Relaxed structures from a DFT study of As on Ga's site at the Ga core of the Frank partial of vacancy type in GaAs (F-43m)

They can include metastable forms and reference structures, such as a clean host or a free molecule. Learned potentials proposed many of the starting structures, and made any amorphous part.

Carriers that the clean core traps (308 As and 308 Ga atoms, charge +2), relaxed in r2SCAN:
616
Lattice="21.3215 -21.2769 -1.8854 20.0624 21.2769 1.9412 0 0 16.0337" pbc="T T T"
As 23.971 -11.879 0.049
Ga 26.29 -11.051 0.028
As 26.292 -8.591 0.032
Ga 28.539 -7.63 0.006
As 33.07 -7.461 0.031
Ga 7.864 -6.636 0.044
As 28.512 -5.217 0.021
Ga 24.008 -4.556 0.04
As 7.915 -4.169 0.032
Ga 30.557 -3.904 0.035
As 35.28 -3.736 0.048
Ga 10.279 -3.616 -0.032
Ga 3.351 -2.956 0.031
As 24.104 -2.118 0.037
Ga 29.562 -1.709 0.005
Ga 26.361 -1.232 0.015
As 3.492 -0.472 0.043
As 37.708 -0.354 0.049
As 19.109 -18.341 0.09
Ga 21.499 -17.58 0.093
As 21.586 -15.118 0.072
Ga 23.944 -14.342 0.059
Ga 16.958 -14.094 0.075
As 17.005 -11.632 0.069
Ga 19.353 -10.948 0.064
Ga 12.437 -10.392 0.075
As 19.381 -8.499 0.062
As 12.449 -7.941 0.089
Ga 21.703 -7.759 0.052
Ga 14.818 -7.386 0.058
Ga 35.272 -6.267 0.05
As 21.709 -5.313 0.052
As 14.849 -4.956 0.061
Ga 17.194 -4.328 0.066
Ga 37.639 -2.851 0.055
As 17.247 -1.91 0.088
Ga 19.558 -1.174 0.066
Ga 12.704 -0.595 0.095
Ga 14.96 2.117 0.219
As 12.607 1.736 0.873
Ga 9.472 7.56 1.785
As 7.36 6.177 1.938
As 14.091 7.653 1.923
As 9.533 10.02 1.875
As 16.304 11.027 1.95
Ga 11.683 11.324 1.911
Ga 27.461 -14.299 2.034
As 27.474 -11.796 2.039
Ga 29.686 -10.638 2.014
As 29.761 -8.172 2.03
Ga 25.151 -7.781 2.039
Ga 31.891 -6.804 2.039
As 25.15 -5.327 2.04
Ga 27.409 -4.411 2.027
As 31.892 -4.283 2.038
As 4.503 -3.835 2.032
Ga 6.893 -3.166 2.034
Ga 34.057 -2.948 2.045
As 27.729 -1.972 2.028
Ga 22.988 -1.259 2.038
As 7.171 -0.654 2.023
As 34.076 -0.308 2.04
Ga 4.811 0.315 2.021
Ga 31.915 0.997 1.995
As 22.963 1.171 2.037
Ga 25.245 1.967 1.985
As 4.97 2.815 2.01
As 32.172 3.481 2.006
Ga 7.377 3.601 2.018
Ga 34.563 4.046 2.018
As 25.296 4.368 2.015
As 18.533 4.524 2.043
Ga 27.621 4.989 1.964
Ga 20.814 5.309 2.021
As 34.66 6.528 2.008
As 27.727 7.401 1.995
As 20.842 7.746 1.993
Ga 30.112 7.887 1.995
Ga 23.151 8.492 1.992
Ga 16.333 8.585 1.962
As 30.129 10.336 1.996
As 23.185 10.93 1.982
Ga 25.525 11.605 1.992
Ga 18.607 11.869 1.964
As 25.563 14.051 1.98
As 18.633 14.324 1.955
Ga 20.973 15.107 1.966
As 21.041 17.565 1.959
As 22.682 -18.409 2.102
Ga 17.953 -17.483 2.093
As 25.12 -15.152 2.067
As 18.068 -15.007 2.08
Ga 20.432 -14.276 2.077
As 20.482 -11.814 2.067
As 13.553 -11.325 2.069
Ga 22.819 -11.051 2.056
Ga 15.908 -10.709 2.073
As 22.842 -8.592 2.053
As 15.925 -8.262 2.074
As 8.96 -7.563 2.055
Ga 18.273 -7.622 2.067
Ga 11.31 -6.959 2.064
As 18.295 -5.186 2.071
As 11.325 -4.478 2.07
Ga 20.607 -4.459 2.058
Ga 13.734 -4.114 2.066
As 20.685 -2.022 2.06
As 13.709 -1.719 2.075
Ga 16.085 -1.076 2.081
Ga 38.944 0.458 2.055
As 16.263 1.315 2.095
Ga 18.528 2.095 2.066
Ga 13.993 5.259 2.127
As 11.571 4.741 2.537
As 12.748 1.496 3.388
As 10.849 6.878 3.662
Ga 12.895 8.275 3.905
As 12.89 10.708 3.922
As 15.145 14.251 3.944
Ga 26.277 -11.052 4.045
As 26.282 -8.59 4.046
As 12.449 -7.936 4.045
Ga 28.515 -7.604 4.027
As 33.076 -7.476 4.041
As 28.501 -5.201 4.038
Ga 24.009 -4.565 4.047
Ga 30.565 -3.915 4.043
Ga 3.352 -2.96 4.028
As 24.088 -2.126 4.049
Ga 29.505 -1.753 4.002
Ga 26.362 -1.303 4.031
As 3.498 -0.477 4.001
Ga 1.16 0.396 3.996
As 30.539 0.459 4.021
Ga 35.349 0.532 4.042
As 26.34 1.104 4.017
Ga 28.59 1.849 3.979
Ga 15.043 2.111 4.028
As 8.556 2.609 4.045
As 35.626 3.058 4.028
Ga 3.752 3.647 3.996
As 28.768 4.192 4.004
As 21.904 4.453 4.036
Ga 31.182 4.519 4.012
Ga 24.193 5.215 4.014
Ga 17.427 5.35 4.045
As 31.225 6.964 4.008
Ga 33.597 7.498 4.014
As 24.269 7.635 4
As 17.435 7.781 3.986
Ga 26.61 8.274 3.996
Ga 19.728 8.592 3.996
As 26.645 10.706 3.994
As 19.745 11.038 3.975
Ga 29.017 11.257 3.999
Ga 15.127 11.771 3.952
Ga 22.069 11.802 3.983
As 22.117 14.256 3.973
Ga 24.471 14.971 3.983
Ga 17.463 15.131 3.957
As 17.498 17.601 3.95
Ga 19.869 18.4 3.959
As 19.961 20.877 3.951
As 19.111 -18.342 4.102
Ga 21.501 -17.583 4.107
As 21.584 -15.121 4.085
Ga 23.941 -14.347 4.074
Ga 16.96 -14.096 4.082
As 23.962 -11.882 4.063
As 17.007 -11.634 4.075
Ga 19.354 -10.949 4.072
Ga 12.44 -10.388 4.06
As 19.382 -8.5 4.069
Ga 21.705 -7.763 4.059
Ga 14.815 -7.369 4.084
Ga 7.857 -6.633 4.059
Ga 35.272 -6.266 4.059
As 21.709 -5.316 4.06
As 14.839 -4.933 4.094
Ga 17.19 -4.326 4.076
As 7.9 -4.162 4.063
As 35.275 -3.731 4.053
Ga 37.636 -2.847 4.065
As 17.247 -1.906 4.066
Ga 19.558 -1.168 4.055
Ga 12.71 -0.788 4.136
As 37.693 -0.35 4.06
Ga 8.246 0.109 4.148
As 19.571 1.263 4.098
Ga 21.867 2.021 4.056
As 15.17 4.504 4.087
Ga 10.269 -3.641 4.176
Ga 11.029 3.088 4.253
As 10.353 -1.223 4.816
Ga 9.559 7.316 5.787
As 9.599 9.867 5.832
As 7.349 6.14 5.901
As 13.992 7.523 5.938
Ga 11.684 11.299 5.924
Ga 27.495 -14.321 6.048
As 27.488 -11.814 6.036
Ga 29.716 -10.685 5.957
As 29.773 -8.204 6.004
Ga 31.89 -6.811 6.038
Ga 27.406 -4.408 6.046
As 31.892 -4.289 6.046
As 4.468 -3.85 6.041
As 27.733 -1.97 6.046
As 34.067 -0.31 6.049
Ga 4.664 0.336 6.03
Ga 31.918 1.003 6.041
Ga 25.25 1.973 6.04
As 4.954 2.817 6
As 32.176 3.483 6.029
Ga 7.378 3.593 6.018
Ga 34.573 4.046 6.034
As 25.299 4.37 6.027
Ga 27.612 5.01 6.022
Ga 20.798 5.302 6.041
As 34.66 6.528 6.026
As 27.733 7.415 6.011
As 20.852 7.74 5.998
Ga 30.122 7.891 6.015
Ga 16.245 8.517 5.98
Ga 23.157 8.491 6.002
As 30.132 10.338 6.007
As 23.186 10.928 5.989
As 16.279 10.98 5.962
Ga 25.529 11.592 5.996
Ga 18.586 11.846 5.975
As 25.561 14.041 5.99
As 18.624 14.308 5.963
Ga 20.966 15.098 5.972
As 21.04 17.559 5.962
As 22.693 -18.408 6.114
Ga 17.951 -17.482 6.103
As 25.138 -15.153 6.075
As 18.065 -15.005 6.09
Ga 20.428 -14.276 6.086
As 20.48 -11.814 6.077
As 13.543 -11.305 6.079
Ga 22.815 -11.049 6.067
Ga 15.906 -10.722 6.079
As 22.839 -8.59 6.064
As 15.927 -8.28 6.076
Ga 25.148 -7.777 6.052
As 8.973 -7.571 6.06
Ga 18.272 -7.627 6.075
Ga 11.359 -7.089 6.077
As 25.148 -5.323 6.054
As 18.293 -5.192 6.077
As 11.411 -4.663 6.083
Ga 20.605 -4.464 6.065
Ga 13.746 -4.011 6.101
Ga 6.835 -3.167 6.064
Ga 34.054 -2.957 6.055
As 20.661 -2.026 6.067
As 13.857 -1.568 6.143
Ga 22.971 -1.275 6.055
Ga 16.206 -1.034 6.087
As 6.923 -0.639 6.084
Ga 38.958 0.456 6.059
As 22.987 1.157 6.051
As 16.059 1.368 6.133
Ga 18.386 2.111 6.08
As 18.505 4.537 6.069
Ga 13.896 5.075 6.073
As 12.11 3.43 6.385
As 10.383 -1.188 7.342
As 10.706 6.856 7.843
Ga 12.828 8.196 7.936
As 12.873 10.659 7.935
Ga 26.289 -11.053 8.045
As 26.291 -8.593 8.05
Ga 28.539 -7.637 8.025
As 33.07 -7.463 8.05
As 28.514 -5.224 8.039
As 7.915 -4.17 8.048
Ga 10.279 -3.616 7.985
Ga 3.351 -2.956 8.046
Ga 8.332 0.205 7.964
Ga 1.158 0.397 8.035
As 19.577 1.257 8.046
Ga 21.871 2.019 8.049
As 8.587 2.817 8.046
As 35.625 3.055 8.042
Ga 3.772 3.648 8.005
As 28.768 4.191 8.042
As 21.912 4.451 8.04
Ga 31.182 4.519 8.042
Ga 24.198 5.214 8.042
As 31.224 6.965 8.026
Ga 33.592 7.512 8.029
As 24.267 7.634 8.012
As 17.444 7.782 7.981
Ga 26.609 8.27 8.023
Ga 19.734 8.589 7.992
As 26.642 10.702 8.004
As 19.745 11.034 7.98
Ga 29.011 11.254 8.01
Ga 15.107 11.755 7.957
Ga 22.068 11.798 7.989
As 15.14 14.243 7.951
As 22.108 14.249 7.98
Ga 24.458 14.96 7.987
Ga 17.46 15.128 7.963
As 17.501 17.601 7.955
Ga 19.876 18.403 7.965
As 19.988 20.88 7.956
As 19.109 -18.341 8.108
Ga 21.499 -17.58 8.11
As 21.586 -15.118 8.089
Ga 23.944 -14.343 8.076
Ga 16.958 -14.095 8.095
As 23.97 -11.88 8.067
As 17.005 -11.632 8.087
Ga 19.352 -10.949 8.082
Ga 12.437 -10.392 8.096
As 19.38 -8.5 8.079
As 12.449 -7.941 8.107
Ga 21.701 -7.762 8.069
Ga 14.819 -7.386 8.076
Ga 7.864 -6.637 8.059
Ga 35.271 -6.265 8.066
As 21.705 -5.315 8.07
As 14.85 -4.956 8.078
Ga 24.005 -4.564 8.06
Ga 17.195 -4.327 8.084
Ga 30.567 -3.918 8.05
As 35.275 -3.73 8.063
Ga 37.637 -2.849 8.07
As 24.085 -2.125 8.06
As 17.248 -1.909 8.105
Ga 29.506 -1.756 8.071
Ga 26.358 -1.299 8.054
Ga 19.56 -1.174 8.086
Ga 12.704 -0.596 8.111
As 3.493 -0.473 8.059
As 37.695 -0.351 8.059
As 30.54 0.456 8.059
Ga 35.349 0.53 8.056
As 26.338 1.107 8.065
Ga 28.591 1.848 8.089
As 15.111 4.521 8.116
Ga 17.382 5.353 8.079
Ga 14.957 2.117 8.232
Ga 10.731 4.348 8.162
As 12.604 1.735 8.887
Ga 9.472 7.559 9.803
As 14.091 7.653 9.94
As 9.533 10.019 9.893
Ga 11.684 11.322 9.929
Ga 29.686 -10.638 10.032
As 29.761 -8.172 10.049
Ga 27.409 -4.412 10.042
As 4.504 -3.835 10.047
As 27.73 -1.973 10.049
As 7.171 -0.654 10.04
Ga 4.811 0.315 10.037
As 4.97 2.815 10.027
Ga 7.378 3.601 10.035
Ga 34.563 4.046 10.045
As 25.297 4.368 10.044
Ga 20.814 5.309 10.046
As 7.36 6.177 9.955
As 34.659 6.528 10.033
As 27.727 7.398 10.028
As 20.843 7.746 10.008
Ga 30.112 7.886 10.036
Ga 23.151 8.492 10.016
Ga 16.333 8.585 9.979
As 30.129 10.336 10.017
As 23.185 10.93 9.998
As 16.304 11.027 9.966
Ga 25.525 11.605 10
Ga 18.608 11.869 9.98
As 25.563 14.051 9.991
As 18.634 14.324 9.971
Ga 20.973 15.106 9.982
As 21.042 17.565 9.975
As 22.681 -18.41 10.119
Ga 17.949 -17.484 10.112
As 25.12 -15.153 10.084
As 18.068 -15.008 10.098
Ga 20.431 -14.277 10.095
Ga 27.461 -14.299 10.051
As 20.482 -11.815 10.085
As 27.474 -11.797 10.057
As 13.552 -11.327 10.088
Ga 22.818 -11.051 10.073
Ga 15.906 -10.71 10.091
As 22.841 -8.592 10.07
As 15.925 -8.262 10.091
Ga 25.151 -7.781 10.057
As 8.96 -7.559 10.072
Ga 18.272 -7.623 10.084
Ga 11.31 -6.956 10.081
Ga 31.891 -6.804 10.058
As 25.15 -5.327 10.06
As 18.295 -5.186 10.088
As 11.326 -4.476 10.087
Ga 20.607 -4.459 10.078
As 31.893 -4.284 10.059
Ga 13.735 -4.113 10.083
Ga 6.893 -3.166 10.05
Ga 34.057 -2.948 10.066
As 20.685 -2.022 10.08
As 13.71 -1.719 10.092
Ga 22.987 -1.259 10.074
Ga 16.085 -1.075 10.098
As 34.077 -0.308 10.059
Ga 38.944 0.458 10.065
Ga 31.916 0.997 10.085
As 22.962 1.171 10.069
As 16.262 1.316 10.105
Ga 25.244 1.967 10.098
Ga 18.527 2.096 10.074
As 32.172 3.481 10.052
As 18.533 4.524 10.059
Ga 27.623 4.985 10.085
Ga 13.993 5.259 10.143
As 11.571 4.741 10.555
As 12.749 1.496 11.402
As 10.849 6.878 11.679
Ga 12.895 8.274 11.922
As 12.89 10.708 11.94
Ga 28.514 -7.598 12.045
Ga 3.352 -2.961 12.045
As 3.497 -0.478 12.016
Ga 1.159 0.395 12.011
Ga 15.044 2.111 12.041
Ga 3.752 3.647 12.013
As 31.218 6.951 12.038
Ga 33.585 7.495 12.039
As 24.268 7.631 12.019
As 17.436 7.781 12.002
Ga 26.601 8.299 12.014
Ga 19.729 8.591 12.013
As 26.641 10.724 12.004
As 19.745 11.038 11.991
Ga 29.017 11.263 12.019
Ga 15.127 11.771 11.968
Ga 22.07 11.803 11.999
As 15.145 14.251 11.959
As 22.117 14.257 11.988
Ga 24.471 14.97 11.997
Ga 17.463 15.131 11.972
As 17.498 17.6 11.963
Ga 19.869 18.4 11.973
As 19.961 20.877 11.963
As 19.111 -18.342 12.119
Ga 21.5 -17.584 12.123
As 21.584 -15.121 12.102
Ga 23.941 -14.347 12.091
Ga 16.954 -14.1 12.099
As 23.963 -11.882 12.08
As 17.006 -11.637 12.092
Ga 26.277 -11.051 12.062
Ga 19.353 -10.95 12.089
Ga 12.441 -10.381 12.076
As 26.283 -8.589 12.064
As 19.382 -8.5 12.086
As 12.451 -7.93 12.061
Ga 21.705 -7.761 12.077
As 33.075 -7.475 12.06
Ga 14.816 -7.366 12.101
Ga 7.857 -6.629 12.076
Ga 35.274 -6.269 12.074
As 21.712 -5.315 12.078
As 28.498 -5.195 12.056
As 14.84 -4.931 12.111
Ga 24.012 -4.558 12.067
Ga 17.19 -4.325 12.094
As 7.9 -4.16 12.08
Ga 30.556 -3.902 12.058
As 35.28 -3.737 12.068
Ga 37.638 -2.85 12.079
As 24.106 -2.12 12.072
As 17.246 -1.906 12.084
Ga 29.56 -1.708 12.066
Ga 19.557 -1.167 12.075
Ga 26.364 -1.237 12.069
As 37.707 -0.353 12.07
As 30.535 0.502 12.064
Ga 35.367 0.525 12.06
As 26.399 1.145 12.068
As 19.554 1.263 12.11
Ga 21.844 2.025 12.078
As 8.556 2.609 12.062
As 35.625 3.054 12.052
As 28.743 4.128 12.065
As 15.17 4.504 12.103
As 21.909 4.456 12.054
Ga 31.132 4.5 12.062
Ga 24.208 5.206 12.069
Ga 17.427 5.349 12.062
Ga 10.269 -3.639 12.193
Ga 12.71 -0.788 12.153
Ga 8.245 0.109 12.165
Ga 11.03 3.087 12.269
As 10.353 -1.222 12.833
Ga 28.613 1.836 12.81
Ga 9.559 7.316 13.804
As 9.599 9.867 13.85
As 7.349 6.139 13.918
Ga 11.683 11.301 13.942
Ga 29.716 -10.681 13.973
As 29.774 -8.199 14.021
Ga 4.662 0.335 14.047
As 4.953 2.816 14.016
As 32.161 3.425 14.046
Ga 7.377 3.593 14.034
As 25.341 4.345 14.044
Ga 27.664 5.077 14.039
As 34.656 6.52 14.043
As 13.993 7.522 13.955
As 27.712 7.47 14.027
As 20.852 7.74 14.015
Ga 30.108 7.901 14.031
Ga 16.246 8.516 13.996
Ga 23.159 8.492 14.019
As 30.135 10.348 14.024
As 23.185 10.93 14.006
As 16.28 10.98 13.978
Ga 25.526 11.6 14.012
Ga 18.587 11.846 13.991
As 25.56 14.047 14.007
As 18.624 14.308 13.979
Ga 20.966 15.098 13.988
As 21.039 17.559 13.978
As 22.693 -18.408 14.131
Ga 17.946 -17.483 14.118
As 25.138 -15.153 14.092
As 18.065 -15.006 14.106
Ga 20.427 -14.276 14.102
Ga 27.495 -14.32 14.064
As 20.48 -11.813 14.094
As 27.489 -11.813 14.053
As 13.542 -11.306 14.093
Ga 22.815 -11.047 14.084
Ga 15.905 -10.723 14.095
As 22.841 -8.589 14.081
As 15.927 -8.281 14.093
Ga 25.149 -7.774 14.069
As 8.974 -7.566 14.077
Ga 18.271 -7.627 14.091
Ga 11.36 -7.086 14.093
Ga 31.888 -6.798 14.055
As 25.151 -5.32 14.071
As 18.292 -5.193 14.094
As 11.411 -4.661 14.1
Ga 20.604 -4.464 14.082
Ga 27.406 -4.392 14.063
As 31.891 -4.275 14.063
Ga 13.746 -4.009 14.118
As 4.467 -3.85 14.06
Ga 6.834 -3.166 14.081
Ga 34.07 -2.954 14.071
As 20.662 -2.028 14.084
As 27.749 -1.958 14.063
Ga 22.97 -1.263 14.072
Ga 16.205 -1.033 14.105
As 6.921 -0.639 14.101
As 34.126 -0.332 14.066
Ga 38.961 0.455 14.076
Ga 31.949 0.889 14.057
As 22.943 1.165 14.067
Ga 25.215 1.919 14.056
Ga 18.379 2.113 14.097
Ga 34.538 4.036 14.051
As 18.504 4.538 14.086
Ga 13.896 5.073 14.09
Ga 20.799 5.301 14.058
As 13.857 -1.567 14.16
As 16.054 1.368 14.15
As 12.111 3.427 14.403
Ga 28.613 1.839 15.297
As 10.383 -1.187 15.36
As 10.706 6.855 15.86
Ga 8.332 0.205 15.981
As 30.533 0.502 16.048
As 26.4 1.15 16.046
Ga 3.772 3.648 16.022
As 28.743 4.136 16.019
Ga 31.133 4.502 16.026
Ga 24.212 5.205 16.02
As 31.218 6.954 16.03
Ga 33.582 7.51 16.038
As 24.266 7.63 16.027
As 17.444 7.782 15.999
Ga 12.828 8.196 15.952
Ga 26.599 8.297 16.036
Ga 19.735 8.589 16.009
As 12.874 10.659 15.951
As 26.638 10.722 16.026
As 19.746 11.035 15.998
Ga 29.011 11.26 16.024
Ga 15.107 11.755 15.973
Ga 22.068 11.799 16.006
As 15.14 14.242 15.968
As 22.108 14.25 15.997
Ga 24.457 14.96 16.007
Ga 17.461 15.128 15.98
As 17.501 17.6 15.972
Ga 19.877 18.402 15.982
As 19.991 20.879 15.973
Ga 1.156 0.398 16.054
Ga 35.368 0.523 16.071
As 19.561 1.257 16.068
Ga 21.848 2.022 16.061
As 8.587 2.817 16.063
As 35.624 3.051 16.052
As 15.111 4.52 16.134
As 21.917 4.453 16.055
Ga 17.382 5.353 16.096
Ga 10.731 4.347 16.178
